Relaxed structures: I41/amd Sn(100) on P63/mcm Hf5Al3N(10-10)

5 cells of Sn(100) on 2 of Hf5Al3N(10-10), with [010] along [0001]; the film is strained by +0.9% and −3.6% in the plane and +1.6% along its normal. The learned potential PET-MAD placed the film on the substrate, for up to three pairs of terminations. DFT then relaxed up to 6 Å on each side of the interface, with the rest of the substrate held and the rest of the film rigid, and the same atoms of each slab alone.

The interface (Al24Hf40N8Sn40), relaxed in r2SCAN+rVV10:
112
Lattice="5.6287 0 0 0 16.0622 0 0 0 38.4" pbc="T T F"
Al 1.414 2.462 7.3
Al 4.224 5.57 7.301
Al 1.414 10.493 7.3
Al 4.224 13.601 7.301
Hf 0.001 0 7.879
Hf 2.816 0 7.879
Hf 0.001 8.031 7.879
Hf 2.816 8.031 7.879
Hf 4.223 3.095 8.685
Hf 1.41 4.934 8.686
Hf 4.223 11.126 8.685
Hf 1.41 12.965 8.686
Al 4.221 0.77 10.21
Hf 1.41 2.196 10.192
N 0.001 4.013 10.226
N 2.816 4.015 10.223
Hf 4.225 5.831 10.193
Al 1.408 7.258 10.21
Al 4.221 8.801 10.21
Hf 1.41 10.227 10.192
N 0.001 12.044 10.226
N 2.816 12.046 10.223
Hf 4.225 13.863 10.193
Al 1.408 15.289 10.21
Hf 4.224 3.109 11.798
Hf 1.409 4.923 11.797
Hf 4.224 11.14 11.798
Hf 1.409 12.954 11.797
Hf 0 0 12.528
Hf 2.814 0 12.528
Hf 0 8.031 12.528
Hf 2.814 8.031 12.528
Al 1.407 2.395 13.017
Al 4.221 5.636 13.017
Al 1.407 10.426 13.017
Al 4.221 13.668 13.017
Al 4.221 1.621 14.358
Al 1.407 6.41 14.358
Al 4.221 9.652 14.358
Al 1.407 14.441 14.358
Hf 0 4.016 14.847
Hf 2.814 4.016 14.847
Hf 0 12.047 14.847
Hf 2.814 12.047 14.847
Hf 1.407 0.919 15.531
Hf 4.222 15.143 15.53
Hf 4.222 7.117 15.626
Hf 1.407 8.946 15.626
N 0 0 17.066
N 2.814 0 17.066
Hf 4.221 1.822 17.171
Al 1.407 3.312 17.185
Hf 1.407 6.212 17.212
N 0 8.031 17.2
N 2.814 8.031 17.2
Hf 4.221 9.851 17.211
Al 4.221 12.751 17.185
Hf 1.407 14.241 17.17
Al 4.221 4.739 17.257
Al 1.407 11.324 17.257
Hf 1.407 0.965 18.538
Hf 4.221 15.098 18.538
Hf 4.221 7.108 18.74
Hf 1.407 8.955 18.741
Hf 0.004 3.833 19.622
Hf 2.81 3.833 19.622
Hf 2.818 12.23 19.622
Hf 5.624 12.23 19.622
Al 4.221 1.331 19.939
Al 1.406 14.731 19.938
Al 1.406 6.353 19.976
Al 4.221 9.71 19.977
Sn 1.406 1.326 21.503
Sn 4.221 14.736 21.502
Sn 4.221 5.601 21.678
Sn 1.406 10.466 21.68
Sn 4.22 2.595 22.263
Sn 1.406 4.473 22.252
Sn 4.221 11.593 22.252
Sn 1.407 13.473 22.264
Sn 1.406 7.639 22.39
Sn 4.22 8.427 22.392
Sn 1.406 0.744 24.931
Sn 4.221 15.328 24.936
Sn 4.221 2.552 25.143
Sn 1.406 3.93 25.126
Sn 4.22 5.718 25.057
Sn 1.406 10.353 25.055
Sn 4.221 12.141 25.126
Sn 1.406 13.52 25.143
Sn 1.405 7.112 25.233
Sn 4.22 8.961 25.234
Sn 1.407 0.978 28.109
Sn 4.22 2.243 28.11
Sn 1.407 4.19 28.109
Sn 4.22 5.456 28.11
Sn 1.407 7.403 28.109
Sn 4.22 8.668 28.11
Sn 1.407 10.615 28.109
Sn 4.22 11.88 28.11
Sn 1.407 13.828 28.109
Sn 4.22 15.093 28.11
Sn 1.407 0.681 31.083
Sn 4.221 2.545 31.083
Sn 1.407 3.893 31.083
Sn 4.221 5.758 31.083
Sn 1.407 7.106 31.083
Sn 4.221 8.97 31.083
Sn 1.407 10.318 31.083
Sn 4.221 12.183 31.083
Sn 1.407 13.531 31.083
Sn 4.221 15.395 31.083

The strained slab of I41/amd Sn(100) alone (Sn40), relaxed in r2SCAN+rVV10:
40
Lattice="5.6287 0 0 0 16.0622 0 0 0 22.4" pbc="T T F"
Sn 1.408 0.844 6.785
Sn 4.222 2.391 6.785
Sn 1.408 4.057 6.785
Sn 4.222 5.604 6.785
Sn 1.408 7.269 6.785
Sn 4.222 8.816 6.785
Sn 1.408 10.482 6.785
Sn 4.222 12.029 6.785
Sn 1.408 13.694 6.786
Sn 4.222 15.241 6.785
Sn 1.407 0.753 9.709
Sn 4.222 2.484 9.709
Sn 1.407 3.965 9.709
Sn 4.221 5.697 9.709
Sn 1.407 7.177 9.709
Sn 4.222 8.909 9.709
Sn 1.407 10.39 9.709
Sn 4.222 12.121 9.709
Sn 1.407 13.602 9.71
Sn 4.222 15.334 9.709
Sn 1.408 0.986 12.683
Sn 4.221 2.252 12.684
Sn 1.408 4.199 12.683
Sn 4.221 5.464 12.684
Sn 1.408 7.411 12.683
Sn 4.221 8.676 12.684
Sn 1.408 10.624 12.683
Sn 4.221 11.889 12.684
Sn 1.408 13.836 12.683
Sn 4.221 15.101 12.684
Sn 1.408 0.689 15.657
Sn 4.221 2.554 15.657
Sn 1.408 3.902 15.657
Sn 4.221 5.766 15.657
Sn 1.408 7.114 15.657
Sn 4.221 8.979 15.657
Sn 1.408 10.327 15.657
Sn 4.221 12.191 15.657
Sn 1.408 13.539 15.657
Sn 4.221 15.403 15.657
